Relaxed structures from a DFT study of Mo on an inner site of N in free-standing monolayer MoSi2N4

They can include metastable forms and reference structures, such as a clean host or a free molecule. Learned potentials proposed many of the starting structures, and made any amorphous part.

A slab (Mo37N143Si72, charge +2, net moment 1 μB), relaxed in r2SCAN+rVV10:
252
Lattice="17.3378 0 0 -8.6689 15.015 0 0 0 23" pbc="T T F"
N 1.455 0.833 7.432
N 0.003 3.347 7.432
N -1.442 5.861 7.439
N -5.759 13.339 7.439
N 4.347 0.834 7.457
N 7.237 0.838 7.479
N 10.126 0.841 7.5
N 13.007 0.836 7.496
N 15.891 0.833 7.461
N 2.895 3.34 7.454
N 5.785 3.339 7.472
N 8.674 3.339 7.486
N 11.561 3.337 7.492
N 14.449 3.338 7.475
N 4.339 5.844 7.472
N 7.226 5.841 7.482
N 10.115 5.839 7.486
N 13.005 5.84 7.483
N 1.451 5.851 7.457
N 5.784 8.345 7.486
N 8.669 8.343 7.486
N 11.56 8.343 7.482
N -2.883 8.352 7.469
N 0.011 8.358 7.466
N 2.899 8.352 7.479
N -4.323 10.845 7.469
N 7.226 10.847 7.492
N 10.114 10.846 7.483
N -1.429 10.854 7.473
N 1.462 10.857 7.486
N 4.347 10.852 7.5
N -2.87 13.348 7.466
N 5.783 13.349 7.496
N 8.67 13.347 7.475
N 0.02 13.356 7.486
N 2.907 13.357 7.509
Si 0.01 1.674 7.905
Si 2.898 1.669 7.93
Si -1.437 4.19 7.909
Si 1.449 4.178 7.93
Si 4.338 4.173 7.946
Si -2.886 6.684 7.945
Si 0.006 6.688 7.935
Si 2.895 6.68 7.95
Si -5.768 11.677 7.945
Si -7.204 14.178 7.909
Si -4.319 14.18 7.935
Si 5.787 1.67 7.95
Si 8.676 1.673 7.97
Si 11.567 1.674 7.982
Si 14.454 1.67 7.955
Si 7.226 4.172 7.962
Si 10.115 4.173 7.97
Si 13.005 4.173 7.964
Si 5.781 6.675 7.962
Si 8.669 6.674 7.966
Si 11.559 6.675 7.965
Si -4.329 9.179 7.955
Si -1.436 9.186 7.951
Si 1.455 9.187 7.958
Si 4.342 9.181 7.97
Si 7.226 9.177 7.97
Si 10.115 9.176 7.965
Si -2.877 11.682 7.951
Si 0.014 11.687 7.963
Si 2.903 11.687 7.979
Si 5.788 11.683 7.982
Si 8.671 11.68 7.964
Si -1.43 14.185 7.958
Si 1.458 14.189 7.979
Si 4.347 14.188 7.989
Si 7.228 14.185 7.955
N 0.005 1.671 9.644
N -1.434 4.237 9.646
N -7.162 14.158 9.646
N 2.891 1.66 9.669
N 5.785 1.668 9.692
N 8.68 1.672 9.712
N 11.584 1.678 9.73
N 14.449 1.655 9.708
N 1.438 4.177 9.669
N 4.334 4.171 9.689
N 7.223 4.17 9.705
N 10.116 4.167 9.713
N 13.002 4.16 9.71
N -2.895 6.689 9.688
N 0.004 6.695 9.679
N 2.892 6.679 9.692
N 5.778 6.674 9.705
N 8.664 6.671 9.708
N 11.554 6.67 9.706
N -4.334 9.177 9.697
N -1.439 9.186 9.693
N 1.455 9.189 9.701
N 4.342 9.184 9.712
N 7.222 9.18 9.713
N 10.108 9.174 9.706
N -5.769 11.666 9.688
N -2.878 11.678 9.693
N 0.014 11.687 9.705
N 2.909 11.692 9.721
N 5.801 11.696 9.73
N 8.658 11.683 9.71
N -4.314 14.174 9.679
N -1.429 14.184 9.701
N 1.466 14.191 9.721
N 4.365 14.199 9.742
N 7.213 14.189 9.708
Mo 5.788 -0.001 10.932
Mo 1.427 2.493 10.907
Mo 4.328 2.5 10.921
Mo 7.223 2.501 10.944
Mo -1.439 2.575 10.851
Mo -2.896 5.029 10.925
Mo 0.003 5.029 10.908
Mo 2.884 5.002 10.921
Mo 5.772 5.001 10.942
Mo -4.338 7.513 10.939
Mo -1.444 7.518 10.929
Mo 1.448 7.516 10.931
Mo 4.332 7.508 10.944
Mo 10.109 7.505 10.947
Mo -5.777 10.005 10.939
Mo -2.886 10.013 10.937
Mo 0.006 10.017 10.941
Mo -7.207 12.495 10.926
Mo -4.325 12.508 10.929
Mo -1.436 12.515 10.941
Mo -8.603 14.985 10.851
Mo -5.757 15.006 10.908
Mo 8.678 0.004 10.951
Mo 11.578 0.01 10.971
Mo 14.483 0.02 10.985
Mo 10.122 2.505 10.96
Mo 13.031 2.511 10.978
Mo 8.664 5.003 10.95
Mo 11.558 5.003 10.953
Mo 7.219 7.505 10.95
Mo 2.897 10.016 10.951
Mo 5.785 10.016 10.96
Mo 8.666 10.011 10.953
Mo 1.457 12.52 10.955
Mo 4.352 12.524 10.971
Mo 7.245 12.533 10.978
N 2.862 1.657 12.136
N -1.447 4.21 12.142
N 1.42 4.153 12.136
N -7.192 14.16 12.142
N 5.766 1.664 12.174
N 8.665 1.67 12.192
N 11.574 1.676 12.209
N 4.315 4.16 12.172
N 7.213 4.166 12.187
N 10.11 4.171 12.196
N 13.014 4.179 12.197
N -2.891 6.682 12.175
N -0.001 6.679 12.164
N 2.879 6.664 12.174
N 5.769 6.667 12.187
N 8.662 6.67 12.191
N 11.555 6.674 12.186
N -4.334 9.177 12.181
N -1.443 9.179 12.177
N 1.446 9.177 12.182
N 4.333 9.173 12.192
N 7.222 9.173 12.196
N 10.112 9.173 12.186
N -5.773 11.673 12.175
N -2.887 11.679 12.177
N 0.004 11.681 12.186
N 2.897 11.682 12.199
N 5.794 11.689 12.209
N 8.681 11.684 12.197
N -4.33 14.178 12.164
N -1.444 14.182 12.182
N 1.452 14.186 12.199
N 4.357 14.194 12.218
N 14.619 1.654 12.312
N 7.296 14.336 12.312
Mo -0.517 1.371 12.808
Si 2.816 1.655 13.855
Si 5.739 1.661 13.915
Si 8.641 1.666 13.933
Si 11.529 1.672 13.948
Si 1.396 4.114 13.855
Si -1.472 4.151 13.883
Si 4.3 4.151 13.913
Si 7.199 4.162 13.928
Si 10.093 4.171 13.937
Si 12.981 4.179 13.94
Si 2.863 6.643 13.915
Si -2.898 6.67 13.917
Si -0.012 6.655 13.904
Si 5.759 6.656 13.928
Si 8.654 6.665 13.932
Si 11.547 6.674 13.927
Si -4.339 9.173 13.922
Si -1.45 9.17 13.919
Si 1.434 9.162 13.923
Si 4.319 9.153 13.933
Si 7.214 9.158 13.937
Si 10.108 9.166 13.927
Si -5.786 11.673 13.917
Si -2.898 11.677 13.919
Si -0.009 11.673 13.927
Si 2.878 11.666 13.938
Si 5.768 11.652 13.948
Si 8.665 11.655 13.94
Si -7.256 14.168 13.883
Si -4.357 14.18 13.904
Si -1.463 14.179 13.923
Si 1.428 14.177 13.938
Si 4.316 14.171 13.958
Si 14.418 1.666 14.094
Si 7.206 14.156 14.094
N 1.288 0.854 14.266
N -0.062 3.191 14.265
N 4.273 0.834 14.378
N 7.191 0.832 14.405
N 10.089 0.833 14.42
N 2.838 3.307 14.376
N 5.747 3.327 14.402
N 8.647 3.334 14.415
N 11.541 3.34 14.425
N -1.457 5.815 14.385
N 1.414 5.786 14.378
N 4.31 5.817 14.402
N 7.207 5.83 14.412
N 10.103 5.838 14.415
N 12.993 5.844 14.411
N -2.895 8.336 14.403
N -0.011 8.322 14.398
N 2.871 8.314 14.405
N 5.766 8.325 14.415
N 8.662 8.333 14.415
N 11.554 8.339 14.408
N -4.342 10.843 14.403
N -1.454 10.839 14.404
N 1.433 10.832 14.412
N 4.321 10.824 14.42
N 7.218 10.828 14.425
N 10.113 10.833 14.411
N -5.807 13.349 14.385
N -2.912 13.348 14.398
N -0.017 13.343 14.412
N 2.873 13.338 14.424
N 12.965 0.826 14.457
N 14.425 3.352 14.453
N 5.753 13.318 14.457
N 8.67 13.32 14.453
N 15.833 0.8 14.694
Si 0.055 1.7 15.568

A slab (Mo37N143Si72, charge +2, net moment 1 μB), relaxed in r2SCAN+rVV10:
252
Lattice="17.3378 0 0 -8.6689 15.015 0 0 0 23" pbc="T T F"
N 1.455 0.831 7.567
N 4.344 0.834 7.603
N 7.234 0.838 7.623
N 10.122 0.84 7.64
N 13.001 0.834 7.626
N 15.887 0.831 7.585
N 0.001 3.347 7.567
N 2.893 3.339 7.6
N 5.783 3.339 7.617
N 8.672 3.339 7.629
N 11.56 3.338 7.631
N 14.447 3.339 7.611
N 1.449 5.848 7.603
N 4.338 5.842 7.617
N 7.225 5.84 7.625
N 10.114 5.839 7.629
N 13.004 5.84 7.625
N -1.443 5.862 7.581
N 2.898 8.348 7.623
N 5.783 8.343 7.629
N 8.669 8.342 7.629
N 11.56 8.343 7.625
N -2.885 8.351 7.613
N 0.009 8.356 7.61
N -4.324 10.844 7.613
N 4.344 10.849 7.64
N 7.225 10.845 7.631
N 10.114 10.845 7.625
N -1.431 10.852 7.616
N 1.459 10.854 7.627
N -5.759 13.337 7.581
N -2.872 13.348 7.61
N 5.778 13.345 7.626
N 8.67 13.345 7.611
N 0.016 13.354 7.627
N 2.902 13.354 7.646
Si 0.006 1.672 8.026
Si -1.439 4.192 8.043
Si -7.203 14.176 8.043
Si 2.897 1.669 8.073
Si 5.785 1.67 8.097
Si 8.673 1.673 8.113
Si 11.562 1.674 8.118
Si 14.448 1.668 8.077
Si 1.448 4.177 8.073
Si 4.337 4.173 8.094
Si 7.225 4.172 8.107
Si 10.113 4.173 8.112
Si 13.002 4.174 8.102
Si -2.887 6.684 8.089
Si 0.006 6.688 8.08
Si 2.894 6.678 8.097
Si 5.781 6.673 8.107
Si 8.668 6.673 8.11
Si 11.557 6.675 8.108
Si -4.33 9.179 8.1
Si -1.437 9.185 8.096
Si 1.454 9.185 8.102
Si 4.34 9.177 8.113
Si 7.225 9.174 8.112
Si 10.114 9.174 8.108
Si -5.769 11.675 8.089
Si -2.878 11.681 8.096
Si 0.011 11.685 8.106
Si 2.899 11.683 8.119
Si 5.785 11.679 8.118
Si 8.671 11.676 8.102
Si -4.32 14.179 8.08
Si -1.433 14.185 8.102
Si 1.454 14.187 8.119
Si 4.342 14.185 8.12
Si 7.223 14.182 8.077
N -0.004 1.666 9.765
N 2.885 1.661 9.814
N 5.781 1.67 9.838
N 14.439 1.653 9.832
N -1.433 4.241 9.785
N 1.436 4.171 9.814
N 4.33 4.169 9.836
N 7.221 4.17 9.849
N 13 4.163 9.85
N -2.895 6.687 9.832
N 0.004 6.693 9.823
N 2.891 6.674 9.838
N 5.777 6.672 9.849
N 11.554 6.67 9.849
N -4.334 9.176 9.841
N -1.44 9.184 9.837
N 1.454 9.186 9.843
N 10.108 9.174 9.849
N -5.77 11.668 9.832
N -2.88 11.679 9.837
N 0.012 11.686 9.846
N 8.66 11.68 9.85
N -7.158 14.157 9.785
N -4.316 14.175 9.823
N -1.432 14.184 9.843
N 7.206 14.182 9.833
N 8.677 1.673 9.855
N 11.58 1.68 9.866
N 10.115 4.168 9.855
N 8.664 6.671 9.851
N 4.342 9.181 9.855
N 7.222 9.178 9.855
N 2.906 11.689 9.86
N 5.8 11.692 9.866
N 1.462 14.19 9.86
N 4.359 14.196 9.874
Mo 1.412 2.484 11.049
Mo -1.453 2.578 10.962
Mo -8.608 14.971 10.962
Mo 5.786 -0.001 11.078
Mo 8.676 0.004 11.095
Mo 11.574 0.01 11.11
Mo 14.472 0.014 11.114
Mo 4.325 2.499 11.073
Mo 7.221 2.502 11.091
Mo 10.119 2.505 11.103
Mo 13.026 2.512 11.113
Mo -2.897 5.029 11.073
Mo 0.006 5.027 11.056
Mo 2.882 4.999 11.073
Mo 5.771 5.001 11.09
Mo 8.664 5.003 11.096
Mo 11.557 5.005 11.097
Mo -4.337 7.513 11.085
Mo -1.444 7.518 11.076
Mo 1.448 7.514 11.078
Mo 4.332 7.505 11.091
Mo 7.219 7.505 11.096
Mo 10.109 7.505 11.093
Mo -5.776 10.005 11.085
Mo -2.886 10.012 11.083
Mo 0.005 10.016 11.086
Mo 2.896 10.015 11.095
Mo 5.784 10.014 11.103
Mo 8.667 10.009 11.097
Mo -7.207 12.495 11.073
Mo -4.325 12.508 11.076
Mo -1.437 12.515 11.086
Mo 1.455 12.518 11.097
Mo 4.35 12.521 11.11
Mo 7.243 12.528 11.113
Mo -5.757 15.009 11.055
N 2.85 1.653 12.296
N 5.765 1.665 12.326
N 8.666 1.67 12.339
N 1.412 4.144 12.296
N -1.436 4.193 12.294
N 4.314 4.159 12.327
N 7.214 4.167 12.338
N 10.111 4.171 12.344
N 13.014 4.177 12.343
N -2.89 6.681 12.325
N 0.001 6.677 12.313
N 2.879 6.663 12.326
N 5.77 6.667 12.338
N 8.663 6.67 12.34
N 11.556 6.674 12.335
N -4.333 9.177 12.33
N -1.443 9.178 12.326
N 1.446 9.176 12.33
N 4.334 9.173 12.339
N 7.223 9.174 12.344
N 10.113 9.174 12.334
N -5.773 11.675 12.325
N -2.887 11.679 12.326
N 0.004 11.681 12.333
N 2.898 11.682 12.343
N 8.679 11.685 12.342
N -7.2 14.178 12.293
N -4.331 14.18 12.313
N -1.444 14.182 12.33
N 1.452 14.186 12.343
N 14.617 1.647 12.449
N 11.576 1.676 12.352
N 5.794 11.691 12.352
N 4.356 14.194 12.356
N 7.29 14.338 12.448
Mo -0.555 1.348 12.872
Si 2.849 1.671 14.007
Si 1.426 4.136 14.007
Si -1.482 4.166 14.026
Si -0.008 6.663 14.048
Si -7.247 14.151 14.025
Si -4.348 14.18 14.048
Si 5.752 1.664 14.063
Si 8.646 1.668 14.077
Si 11.528 1.674 14.088
Si 4.316 4.16 14.064
Si 7.206 4.165 14.075
Si 10.094 4.173 14.082
Si 12.975 4.186 14.082
Si -2.899 6.676 14.062
Si 2.872 6.652 14.063
Si 5.765 6.661 14.075
Si 8.657 6.667 14.078
Si 11.547 6.676 14.073
Si -4.338 9.174 14.068
Si -1.448 9.173 14.064
Si 1.437 9.165 14.068
Si 4.322 9.157 14.077
Si 7.216 9.158 14.082
Si 10.11 9.165 14.072
Si 5.769 11.65 14.087
Si 8.668 11.647 14.081
Si -5.782 11.67 14.062
Si -2.894 11.677 14.064
Si -0.007 11.675 14.071
Si 2.879 11.667 14.079
Si -1.458 14.18 14.068
Si 1.43 14.178 14.079
Si 4.315 14.17 14.092
Si 14.403 1.681 14.215
Si 7.212 14.136 14.214
N 4.282 0.835 14.534
N 1.308 0.858 14.462
N -0.048 3.208 14.465
N 2.849 3.314 14.542
N -1.452 5.816 14.536
N 1.419 5.794 14.534
N -0.008 8.325 14.548
N -2.908 13.349 14.548
N -5.803 13.353 14.535
N 7.198 0.833 14.556
N 10.095 0.833 14.567
N 12.974 0.827 14.598
N 5.755 3.328 14.557
N 8.652 3.334 14.566
N 11.545 3.34 14.572
N 14.429 3.354 14.6
N 4.315 5.822 14.557
N 7.211 5.832 14.564
N 10.105 5.839 14.565
N 12.995 5.845 14.56
N -2.892 8.338 14.553
N 2.875 8.32 14.556
N 5.769 8.329 14.565
N 8.664 8.335 14.565
N 11.556 8.341 14.558
N -4.339 10.845 14.553
N -1.452 10.841 14.553
N 1.436 10.835 14.559
N 4.324 10.829 14.567
N 7.22 10.832 14.572
N 10.115 10.835 14.56
N -0.013 13.345 14.559
N 2.878 13.34 14.568
N 5.758 13.325 14.598
N 8.674 13.322 14.599
N 15.857 0.814 14.829
Si 0.021 1.681 15.433

A slab (Mo37N143Si72, charge +2, net moment 3 μB), relaxed in r2SCAN+rVV10:
252
Lattice="17.3378 0 0 -8.6689 15.015 0 0 0 23" pbc="T T F"
N 1.454 0.832 7.41
N 4.346 0.833 7.439
N 15.889 0.832 7.433
N 0.002 3.346 7.41
N 2.896 3.341 7.432
N -1.443 5.857 7.427
N 1.449 5.85 7.439
N -5.763 13.34 7.427
N 7.235 0.837 7.461
N 10.124 0.84 7.479
N 13.004 0.835 7.467
N 5.785 3.339 7.454
N 8.673 3.339 7.468
N 11.561 3.337 7.472
N 14.447 3.338 7.451
N 4.339 5.843 7.454
N 7.226 5.841 7.464
N 10.114 5.839 7.468
N 13.004 5.839 7.466
N -2.886 8.349 7.454
N 5.783 8.345 7.468
N 8.669 8.343 7.468
N 11.559 8.342 7.465
N 0.008 8.355 7.451
N 2.898 8.35 7.461
N -4.326 10.844 7.454
N 7.225 10.846 7.472
N 10.114 10.845 7.466
N -1.433 10.851 7.457
N 1.458 10.854 7.467
N 4.344 10.851 7.479
N -2.875 13.348 7.451
N 5.78 13.348 7.467
N 8.669 13.345 7.451
N 0.015 13.354 7.467
N 2.902 13.354 7.482
Si 0.006 1.672 7.881
Si 2.896 1.669 7.902
Si 5.786 1.67 7.932
Si 14.451 1.669 7.929
Si -1.44 4.185 7.893
Si 1.448 4.177 7.902
Si 4.338 4.173 7.928
Si 7.227 4.172 7.943
Si 13.005 4.172 7.945
Si -2.887 6.681 7.93
Si 0.004 6.685 7.921
Si 2.894 6.679 7.932
Si 5.782 6.675 7.943
Si 8.669 6.674 7.947
Si 11.559 6.674 7.947
Si -4.331 9.178 7.939
Si -1.438 9.183 7.934
Si 1.453 9.184 7.94
Si 10.114 9.176 7.947
Si -5.771 11.677 7.93
Si -2.88 11.681 7.934
Si 0.011 11.685 7.944
Si 8.67 11.68 7.945
Si -7.21 14.178 7.893
Si -4.323 14.179 7.921
Si -1.434 14.184 7.94
Si 7.226 14.184 7.929
Si 8.676 1.672 7.95
Si 11.566 1.672 7.959
Si 10.116 4.172 7.951
Si 4.341 9.18 7.95
Si 7.226 9.177 7.951
Si 2.9 11.685 7.957
Si 5.786 11.684 7.959
Si 1.456 14.187 7.957
Si 4.344 14.186 7.962
N 0.007 1.673 9.616
N 2.889 1.672 9.644
N -1.44 4.219 9.632
N 1.447 4.169 9.644
N -7.18 14.161 9.632
N 5.783 1.669 9.675
N 8.678 1.671 9.693
N 11.584 1.678 9.707
N 14.449 1.659 9.676
N 4.334 4.171 9.672
N 7.224 4.17 9.686
N 10.117 4.168 9.694
N 13.004 4.159 9.692
N -2.893 6.683 9.673
N 0.002 6.685 9.664
N 2.892 6.677 9.675
N 5.778 6.674 9.686
N 8.666 6.672 9.69
N 11.555 6.67 9.689
N -4.335 9.176 9.681
N -1.441 9.182 9.677
N 1.452 9.184 9.682
N 4.341 9.183 9.693
N 7.223 9.181 9.694
N 10.108 9.175 9.689
N -5.773 11.671 9.673
N -2.883 11.679 9.677
N 0.011 11.685 9.686
N 2.905 11.689 9.699
N 5.8 11.696 9.707
N 8.659 11.685 9.692
N -4.323 14.177 9.664
N -1.434 14.184 9.682
N 1.462 14.189 9.699
N 4.361 14.196 9.711
N 7.216 14.186 9.676
Mo -1.432 2.546 10.828
Mo -8.625 15.005 10.828
Mo 5.782 0 10.914
Mo 8.676 0.003 10.931
Mo 11.577 0.01 10.946
Mo 1.434 2.496 10.87
Mo 4.329 2.501 10.906
Mo 7.223 2.502 10.926
Mo 10.122 2.504 10.939
Mo -2.892 5.018 10.912
Mo 0 5.013 10.894
Mo 2.885 5.002 10.906
Mo 5.774 5.002 10.923
Mo 8.666 5.003 10.931
Mo 11.56 5.003 10.935
Mo -4.336 7.51 10.922
Mo -1.444 7.514 10.913
Mo 1.446 7.511 10.914
Mo 4.333 7.507 10.926
Mo 7.221 7.507 10.931
Mo 10.11 7.505 10.929
Mo -5.778 10.008 10.922
Mo -2.888 10.011 10.92
Mo 0.005 10.014 10.922
Mo 2.896 10.015 10.931
Mo 5.785 10.017 10.939
Mo 8.667 10.013 10.935
Mo -7.214 12.504 10.912
Mo -4.329 12.51 10.913
Mo -1.44 12.515 10.922
Mo 1.454 12.518 10.934
Mo 4.352 12.524 10.946
Mo -5.772 15.012 10.894
Mo 14.488 0.023 10.951
Mo 13.034 2.508 10.957
Mo 7.244 12.537 10.957
N 2.854 1.662 12.125
N 1.421 4.144 12.125
N -1.44 4.183 12.131
N -0.001 6.67 12.147
N -7.211 14.18 12.131
N -4.338 14.183 12.147
N 5.766 1.665 12.157
N 8.666 1.669 12.171
N 11.575 1.674 12.185
N 4.318 4.162 12.156
N 7.215 4.167 12.168
N 10.112 4.171 12.176
N 13.015 4.176 12.179
N -2.889 6.678 12.159
N 2.88 6.664 12.157
N 5.771 6.668 12.168
N 8.664 6.671 12.172
N 11.557 6.674 12.168
N -4.334 9.176 12.163
N -1.443 9.176 12.159
N 1.445 9.175 12.163
N 4.334 9.174 12.171
N 7.222 9.175 12.176
N 10.113 9.175 12.168
N -5.776 11.677 12.159
N -2.889 11.68 12.16
N 0.003 11.68 12.166
N 2.897 11.682 12.176
N 5.792 11.69 12.185
N 8.679 11.687 12.179
N -1.446 14.182 12.163
N 1.451 14.186 12.176
N 4.361 14.196 12.189
N 14.639 1.663 12.277
N 7.315 14.349 12.277
Mo -0.463 1.402 12.941
Si 2.828 1.662 13.85
Si 5.746 1.663 13.898
Si 8.646 1.667 13.912
Si 11.533 1.672 13.922
Si -1.47 4.149 13.869
Si 1.409 4.121 13.85
Si 4.309 4.157 13.897
Si 7.204 4.164 13.909
Si 10.096 4.171 13.917
Si 12.983 4.18 13.922
Si 2.868 6.648 13.898
Si -2.896 6.67 13.9
Si -0.011 6.655 13.886
Si 5.763 6.66 13.909
Si 8.657 6.667 13.913
Si 11.549 6.675 13.909
Si -4.338 9.174 13.905
Si -1.45 9.17 13.901
Si 1.435 9.163 13.903
Si 4.321 9.157 13.912
Si 7.215 9.161 13.917
Si 10.109 9.167 13.909
Si -5.786 11.675 13.9
Si -2.897 11.678 13.901
Si -0.008 11.674 13.907
Si 2.88 11.669 13.915
Si 5.77 11.655 13.922
Si 8.666 11.657 13.922
Si -7.256 14.171 13.869
Si -4.356 14.181 13.886
Si -1.461 14.179 13.903
Si 1.432 14.178 13.915
Si 4.321 14.173 13.926
Si 14.421 1.674 14.053
Si 7.215 14.155 14.053
N 1.304 0.863 14.29
N -0.046 3.201 14.29
N 4.279 0.836 14.363
N 7.195 0.833 14.386
N 10.093 0.833 14.398
N 12.972 0.829 14.424
N 2.85 3.314 14.368
N 5.754 3.329 14.385
N 8.651 3.334 14.396
N 11.544 3.339 14.404
N 14.427 3.355 14.439
N -1.453 5.814 14.369
N 1.419 5.791 14.363
N 4.314 5.821 14.385
N 7.21 5.831 14.393
N 10.105 5.839 14.396
N 12.994 5.845 14.393
N -2.893 8.336 14.385
N -0.009 8.323 14.379
N 2.874 8.318 14.386
N 5.768 8.328 14.396
N 8.664 8.335 14.396
N 11.555 8.34 14.391
N -4.341 10.844 14.385
N -1.453 10.84 14.385
N 1.435 10.833 14.39
N 4.323 10.828 14.398
N 7.218 10.83 14.404
N 10.114 10.834 14.393
N -2.911 13.349 14.379
N -0.014 13.344 14.39
N 2.878 13.34 14.399
N 5.759 13.322 14.424
N 8.674 13.319 14.439
N -5.806 13.352 14.369
N 15.823 0.794 14.701
Si 0.053 1.699 15.59
